Relaxed crystal structures

Na2ZrSi4O11 (C2/c), relaxed in r2SCAN:
{"group": "C2/c", "cell": {"a": 11.061, "b": 10.128, "c": 8.585, "beta": 100.45}, "sites": [["Na", "4e", 0, 0.5753, 0.25], ["Na", "4e", 0, 0.8928, 0.25], ["Zr", "4c", 0.25, 0.25, 0], ["Si", "8f", 0.0503, 0.2835, 0.4278], ["Si", "8f", 0.2357, 0.0711, 0.3606], ["O", "4e", 0, 0.3401, 0.25], ["O", "8f", 0.0553, 0.2688, 0.9679], ["O", "8f", 0.1162, 0.1418, 0.4161], ["O", "8f", 0.1428, 0.3997, 0.5044], ["O", "8f", 0.2103, 0.0845, 0.8528], ["O", "8f", 0.2392, 0.3666, 0.8019]]}

Ba2ZrSi2O8 (P4bm), relaxed in r2SCAN:
{"group": "P4bm", "cell": {"a": 8.788, "c": 5.145}, "sites": [["Ba", "4c", 0.3257, 0.8257, 0], ["Zr", "2a", 0, 0, 0.5371], ["Si", "4c", 0.1244, 0.6244, 0.5183], ["O", "2b", 0, 0.5, 0.6353], ["O", "4c", 0.1245, 0.6245, 0.2091], ["O", "8d", 0.2843, 0.5749, 0.6515], ["O", "2a", 0, 0, 0.1753]]}

Zr2SnSi3O12 (I41/amd), relaxed in r2SCAN:
{"group": "I4_1/amd", "origin": 2, "cell": {"a": 6.581, "c": 18.025}, "sites": [["Sn", "4b", 0, 0.25, 0.375], ["Zr", "8e", 0, 0.75, 0.2908], ["Si", "4a", 0, 0.75, 0.125], ["Si", "8e", 0, 0.75, 0.4579], ["O", "16h", 0, 0.5656, 0.0654], ["O", "16h", 0, 0.5649, 0.3974], ["O", "16h", 0, 0.5657, 0.7323]]}

K2ZrSiO5 (P63/mmc), relaxed in r2SCAN:
{"group": "P6_3/mmc", "cell": {"a": 5.715, "c": 18.705}, "sites": [["K", "2a", 0, 0, 0], ["K", "2c", "1/3", "2/3", 0.25], ["K", "4f", "2/3", "1/3", 0.1214], ["Zr", "4f", "1/3", "2/3", 0.0623], ["Si", "4e", 0, 0, 0.1619], ["O", "6g", 0.5, 0, 0], ["O", "12k", 0.1563, 0.3126, 0.1346], ["O", "2b", 0, 0, 0.25]]}

K2ZrSiO5 (Pnma), relaxed in r2SCAN:
{"group": "Pnma", "cell": {"a": 12.345, "b": 5.727, "c": 7.105}, "sites": [["K", "4c", 0.9242, 0.75, 0.3098], ["K", "4c", 0.193, 0.75, -0.0148], ["Zr", "4c", 0.0649, 0.25, 0.173], ["Si", "4c", 0.1571, 0.75, 0.4753], ["O", "4a", 0, 0, 0], ["O", "8d", 0.1298, 0.5152, 0.3544], ["O", "4c", 0.0805, 0.75, 0.6633], ["O", "4c", 0.2859, 0.75, 0.528]]}

K2ZrSi3O9 (P63/m), relaxed in r2SCAN:
{"group": "P6_3/m", "cell": {"a": 6.927, "c": 10.241}, "sites": [["K", "4f", "1/3", "2/3", 0.0547], ["Zr", "2b", 0, 0, 0], ["Si", "6h", 0.3859, 0.2619, 0.25], ["O", "6h", 0.4841, 0.0892, 0.25], ["O", "12i", 0.2549, 0.239, 0.1167]]}

K2ZrSiO5 (Cmcm), relaxed in r2SCAN:
{"group": "Cmcm", "cell": {"a": 7.025, "b": 12.439, "c": 5.728}, "sites": [["K", "8g", 0.2235, 0.3899, 0.25], ["Zr", "4c", 0, 0.1164, 0.25], ["Si", "4c", 0, 0.687, 0.25], ["O", "4a", 0, 0, 0], ["O", "8f", 0, 0.2383, 0.5146], ["O", "8g", 0.1932, 0.6136, 0.25]]}

K2ZrSiO5 (P4/nmm), relaxed in r2SCAN:
{"group": "P4/nmm", "origin": 2, "cell": {"a": 6.768, "c": 5.914}, "sites": [["K", "4e", 0, 0, 0.5], ["Zr", "2c", 0.25, 0.25, 0.0398], ["Si", "2a", 0.75, 0.25, 0], ["O", "8i", 0.25, 0.5487, 0.1543], ["O", "2c", 0.25, 0.25, 0.7246]]}
